Relaxed surfaces of Mg2Si (Pnma)

Miller indices refer to the conventional cell with roughly a = 7.0 Å, b = 4.2 Å, c = 8.0 Å. A slab's termination, or an adsorbate's site, needn't be the most stable one. Unless it was free, the lattice is the bulk crystal's, which may come from another functional.

A (100) slab (16 Mg and 8 Si atoms), relaxed in RPBE:
24
Lattice="4.2446 0 0 0 8.1062 0 0 0 28.0471" pbc="T T F"
Mg 1.061 6.634 7.654
Mg 1.061 3.536 7.904
Si 3.183 5.104 8.505
Si 1.061 1.037 8.739
Mg 3.183 7.668 9.534
Mg 3.183 2.689 10.179
Mg 1.061 5.442 10.766
Mg 1.061 0.52 11.472
Si 1.061 3.071 12.227
Si 3.183 7.094 12.251
Mg 3.183 4.547 13.044
Mg 3.183 1.332 13.809
Mg 1.061 6.774 14.238
Mg 1.061 3.559 15.003
Si 1.061 1.012 15.796
Si 3.183 5.035 15.82
Mg 3.183 7.586 16.575
Mg 3.183 2.664 17.281
Mg 1.061 5.418 17.868
Mg 1.061 0.438 18.513
Si 3.183 7.07 19.308
Si 1.061 3.002 19.542
Mg 3.183 4.57 20.143
Mg 3.183 1.473 20.393

A (100) slab with N added as an adsorbate (32 Mg, 1 N and 16 Si atoms), relaxed in RPBE with the first 36 atoms held:
49
Lattice="-8.4891 0 0 -4.2446 -8.1062 0 0 0 28.0471" pbc="T T F"
Mg -7.428 -1.473 6.404
Mg -3.183 -1.473 6.404
Mg -7.428 -4.57 6.654
Mg -3.183 -4.57 6.654
Si -9.55 -3.002 7.255
Si -5.306 -3.002 7.255
Si -11.673 -7.07 7.489
Si -7.428 -7.07 7.489
Mg -5.306 -0.438 8.284
Mg -1.061 -0.438 8.284
Mg -9.55 -5.418 8.929
Mg -5.306 -5.418 8.929
Mg -7.428 -2.664 9.516
Mg -3.183 -2.664 9.516
Mg -11.673 -7.586 10.222
Mg -7.428 -7.586 10.222
Si -7.428 -5.035 10.977
Si -3.183 -5.035 10.977
Si -5.306 -1.012 11.001
Si -1.061 -1.012 11.001
Mg -9.55 -3.559 11.794
Mg -5.306 -3.559 11.794
Mg -9.55 -6.774 12.559
Mg -5.306 -6.774 12.559
Mg -7.428 -1.332 12.988
Mg -3.183 -1.332 12.988
Mg -7.428 -4.547 13.753
Mg -3.183 -4.547 13.753
Si -11.673 -7.094 14.546
Si -7.428 -7.094 14.546
Si -9.55 -3.071 14.57
Si -5.306 -3.071 14.57
Mg -5.306 -0.52 15.325
Mg -1.061 -0.52 15.325
Mg -9.55 -5.442 16.031
Mg -5.306 -5.442 16.031
Mg -7.373 -2.736 16.557
Mg -3.238 -2.737 16.558
Mg -11.743 -7.599 17.309
Mg -7.356 -7.598 17.309
N -5.305 -7.832 17.803
Si -1.059 -1.478 17.811
Si -5.305 -0.917 18.063
Si -7.469 -4.982 18.341
Si -3.141 -4.984 18.344
Mg -5.306 -3.381 18.911
Mg -9.55 -6.589 19.133
Mg -5.306 -6.306 19.125
Mg -9.55 -3.596 19.234

A (100) slab with N added as an adsorbate (32 Mg, 1 N and 16 Si atoms), relaxed in RPBE with the first 36 atoms held:
49
Lattice="-8.4891 0 0 -4.2446 -8.1062 0 0 0 28.0471" pbc="T T F"
Mg -7.428 -1.473 6.404
Mg -3.183 -1.473 6.404
Mg -7.428 -4.57 6.654
Mg -3.183 -4.57 6.654
Si -9.55 -3.002 7.255
Si -5.306 -3.002 7.255
Si -11.673 -7.07 7.489
Si -7.428 -7.07 7.489
Mg -5.306 -0.438 8.284
Mg -1.061 -0.438 8.284
Mg -9.55 -5.418 8.929
Mg -5.306 -5.418 8.929
Mg -7.428 -2.664 9.516
Mg -3.183 -2.664 9.516
Mg -11.673 -7.586 10.222
Mg -7.428 -7.586 10.222
Si -7.428 -5.035 10.977
Si -3.183 -5.035 10.977
Si -5.306 -1.012 11.001
Si -1.061 -1.012 11.001
Mg -9.55 -3.559 11.794
Mg -5.306 -3.559 11.794
Mg -9.55 -6.774 12.559
Mg -5.306 -6.774 12.559
Mg -7.428 -1.332 12.988
Mg -3.183 -1.332 12.988
Mg -7.428 -4.547 13.753
Mg -3.183 -4.547 13.753
Si -11.673 -7.094 14.546
Si -7.428 -7.094 14.546
Si -9.55 -3.071 14.57
Si -5.306 -3.071 14.57
Mg -5.306 -0.52 15.325
Mg -1.061 -0.52 15.325
Mg -9.55 -5.442 16.031
Mg -5.306 -5.442 16.031
Mg -7.445 -2.667 16.579
Mg -3.159 -2.776 16.743
Mg -7.43 -7.716 17.236
Mg -11.693 -7.603 17.328
Si -7.318 -5.124 18.047
Si -1.082 -1.122 18.045
Si -5.329 -0.965 18.099
Si -3.226 -5.084 18.691
Mg -5.39 -3.474 18.922
Mg -5.384 -6.705 19.175
Mg -9.271 -3.513 19.172
Mg -9.348 -6.654 19.346
N -10.417 -5.021 19.824

A (100) slab (32 Mg and 16 Si atoms), relaxed in RPBE with the first 36 atoms held:
48
Lattice="-8.4891 0 0 -4.2446 -8.1062 0 0 0 28.0471" pbc="T T F"
Mg -7.428 -1.473 6.404
Mg -3.183 -1.473 6.404
Mg -7.428 -4.57 6.654
Mg -3.183 -4.57 6.654
Si -9.55 -3.002 7.255
Si -5.306 -3.002 7.255
Si -11.673 -7.07 7.489
Si -7.428 -7.07 7.489
Mg -5.306 -0.438 8.284
Mg -1.061 -0.438 8.284
Mg -9.55 -5.418 8.929
Mg -5.306 -5.418 8.929
Mg -7.428 -2.664 9.516
Mg -3.183 -2.664 9.516
Mg -11.673 -7.586 10.222
Mg -7.428 -7.586 10.222
Si -7.428 -5.035 10.977
Si -3.183 -5.035 10.977
Si -5.306 -1.012 11.001
Si -1.061 -1.012 11.001
Mg -9.55 -3.559 11.794
Mg -5.306 -3.559 11.794
Mg -9.55 -6.774 12.559
Mg -5.306 -6.774 12.559
Mg -7.428 -1.332 12.988
Mg -3.183 -1.332 12.988
Mg -7.428 -4.547 13.753
Mg -3.183 -4.547 13.753
Si -11.673 -7.094 14.546
Si -7.428 -7.094 14.546
Si -9.55 -3.071 14.57
Si -5.306 -3.071 14.57
Mg -5.306 -0.52 15.325
Mg -1.061 -0.52 15.325
Mg -9.55 -5.442 16.031
Mg -5.306 -5.442 16.031
Mg -7.429 -2.699 16.61
Mg -3.182 -2.699 16.61
Mg -11.675 -7.66 17.259
Mg -7.426 -7.66 17.259
Si -5.306 -1.027 18.062
Si -1.061 -1.03 18.061
Si -7.426 -5.099 18.295
Si -3.185 -5.099 18.295
Mg -9.55 -3.531 18.898
Mg -5.306 -3.527 18.9
Mg -9.55 -6.625 19.139
Mg -5.306 -6.626 19.149

A (100) slab (16 Mg and 8 Si atoms), relaxed in r2SCAN:
24
Lattice="4.1994 0 0 0 7.9877 0 0 0 27.862" pbc="T T F"
Mg 1.05 5.443 7.655
Mg 1.05 0.508 7.884
Si 3.15 6.952 8.49
Si 1.05 2.969 8.724
Mg 3.15 4.418 9.497
Mg 3.15 1.348 10.124
Mg 1.05 6.6 10.73
Mg 1.05 3.476 11.416
Si 1.05 0.954 12.156
Si 3.15 4.983 12.183
Mg 3.15 7.5 12.966
Mg 3.15 2.666 13.714
Mg 1.05 5.321 14.148
Mg 1.05 0.487 14.896
Si 1.05 3.005 15.679
Si 3.15 7.034 15.706
Mg 3.15 4.512 16.446
Mg 3.15 1.388 17.132
Mg 1.05 6.64 17.738
Mg 1.05 3.57 18.365
Si 3.15 5.018 19.137
Si 1.05 1.036 19.372
Mg 3.15 7.48 19.978
Mg 3.15 2.545 20.207

A (001) slab (16 Mg and 8 Si atoms), relaxed in r2SCAN:
24
Lattice="4.1994 0 0 0 6.9928 0 0 0 28.9553" pbc="T T F"
Mg 3.15 0.129 7.4
Si 1.05 1.719 7.537
Mg 1.05 4.377 7.924
Mg 3.15 2.529 9.005
Si 3.15 5.206 9.338
Mg 1.05 0.263 9.853
Mg 1.05 3.612 11.15
Si 3.15 1.714 11.562
Mg 3.15 5.988 11.923
Mg 1.05 0.947 13.017
Si 1.05 5.222 13.397
Mg 3.15 3.265 13.821
Mg 3.15 6.761 15.134
Si 1.05 1.726 15.558
Mg 1.05 4.443 15.938
Mg 3.15 2.492 17.032
Si 3.15 5.211 17.393
Mg 1.05 0.116 17.805
Mg 1.05 3.759 19.103
Si 3.15 1.71 19.617
Mg 3.15 6.025 19.95
Mg 1.05 0.881 21.031
Si 1.05 5.216 21.419
Mg 3.15 3.625 21.555

A (011) slab (24 Mg and 12 Si atoms), relaxed in r2SCAN:
36
Lattice="6.9928 0 0 0 9.0243 0 0 0 24.8475" pbc="T T F"
Mg 3.914 3.582 7.608
Mg 6.575 8.094 7.608
Mg 2.518 0.882 8.101
Mg 0.979 5.394 8.101
Si 5.157 1.248 8.225
Si 5.332 5.76 8.225
Si 1.821 3.159 9.2
Si 1.676 7.671 9.2
Mg 6.162 3.464 9.386
Mg 4.327 7.976 9.386
Mg 0.15 0.648 10.332
Mg 3.346 5.16 10.332
Mg 3.787 1.855 10.848
Mg 6.702 6.367 10.848
Mg 1.01 3.501 11.732
Mg 2.486 8.013 11.732
Si 5.319 3.9 11.965
Si 5.17 8.412 11.965
Si 1.674 1.216 12.882
Si 1.823 5.728 12.882
Mg 5.982 1.615 13.116
Mg 4.507 6.127 13.116
Mg 3.206 3.261 14
Mg 0.291 7.773 14
Mg 6.843 4.468 14.515
Mg 3.647 8.98 14.515
Mg 0.831 1.652 15.461
Mg 2.666 6.164 15.461
Si 5.172 1.957 15.647
Si 5.317 6.469 15.647
Si 1.835 3.868 16.623
Si 1.661 8.38 16.623
Mg 4.475 4.234 16.747
Mg 6.014 8.746 16.747
Mg 3.079 1.534 17.239
Mg 0.418 6.047 17.239

A (210) slab (32 Mg and 16 Si atoms), relaxed in r2SCAN:
48
Lattice="7.9877 0 0 0 10.9288 0 0 0 23.7563" pbc="T T F"
Si 1.041 0.358 7.247
Si 2.953 5.822 7.247
Mg 2.553 2.971 7.544
Mg 1.441 8.435 7.544
Mg 7.508 2.348 7.849
Mg 0.507 5.419 7.789
Mg 4.473 7.812 7.849
Mg 3.487 10.883 7.789
Si 5.011 1.995 8.503
Mg 5.176 4.85 8.46
Si 6.971 7.46 8.503
Mg 6.806 10.315 8.46
Si 0.912 3.585 9.824
Si 3.082 9.049 9.824
Mg 1.336 0.683 10.034
Mg 2.657 6.147 10.034
Mg 3.468 3.071 10.463
Mg 0.525 8.536 10.463
Mg 4.507 0.22 10.612
Mg 7.475 5.685 10.612
Mg 6.647 2.536 10.979
Mg 5.335 8 10.979
Si 5.005 5.108 11.271
Si 6.977 10.573 11.271
Si 2.983 1.346 12.485
Si 1.011 6.811 12.485
Mg 1.341 3.918 12.777
Mg 2.653 9.383 12.777
Mg 0.513 0.77 13.144
Mg 3.481 6.234 13.144
Mg 4.519 3.383 13.293
Mg 7.462 8.848 13.293
Mg 5.33 0.307 13.722
Mg 6.651 5.771 13.722
Si 7.076 2.87 13.933
Si 4.906 8.334 13.933
Mg 2.812 1.604 15.297
Si 2.977 4.459 15.253
Mg 1.182 7.069 15.297
Si 1.017 9.924 15.253
Mg 0.48 4.107 15.907
Mg 3.514 9.571 15.907
Mg 7.48 1.035 15.967
Mg 4.501 6.5 15.967
Mg 5.435 3.484 16.213
Mg 6.547 8.948 16.213
Si 5.035 0.632 16.51
Si 6.947 6.097 16.51

A (112) slab (32 Mg and 16 Si atoms), relaxed in r2SCAN:
48
Lattice="8.1568 0 0 -3.8328 10.7539 0 0 0 23.7741" pbc="T T F"
Mg 0.918 7.117 7.109
Si -0.751 5.103 7.249
Si 2.558 2.544 7.369
Mg 4.758 4.367 7.67
Mg 1.858 0.107 7.755
Mg -0.181 2.482 7.929
Mg 4.642 1.17 7.984
Mg 2.827 9.36 8.033
Si 3.383 6.783 8.338
Mg -2.008 7.229 8.374
Si 0.172 9.331 8.396
Mg 1.697 4.707 8.512
Si -0.041 0.131 9.655
Si 5.386 2.852 9.941
Mg -1.013 4.865 9.888
Mg 2.629 2.164 10.204
Mg 1.004 7.289 10.376
Mg 4.003 8.3 10.497
Mg -1.49 9.651 10.509
Mg 4.024 5.167 10.731
Mg 1.564 10.637 10.732
Mg -0.463 2.251 11.246
Si -1.812 7.05 11.238
Si 1.307 4.363 11.267
Si 3.017 0.458 12.507
Mg 4.787 2.57 12.528
Si 2.303 8.525 12.536
Mg -1.073 4.937 13.042
Mg -3.533 10.408 13.043
Mg 1.981 5.923 13.265
Mg 4.645 7.275 13.277
Mg -0.513 8.286 13.398
Mg 1.695 2.656 13.57
Si 7.095 1.969 13.833
Mg 1.504 10.709 13.886
Si 4.365 4.69 14.119
Mg 2.628 0.114 15.262
Si 0.319 6.244 15.378
Mg 2.499 8.346 15.401
Si -2.892 8.792 15.436
Mg 5.821 6.214 15.741
Mg 4.505 2.339 15.846
Mg -0.318 3.651 15.79
Mg 2.466 4.714 16.019
Mg 7.723 0.454 16.104
Si 1.766 2.277 16.405
Si 1.242 10.472 16.525
Mg -0.426 8.457 16.665
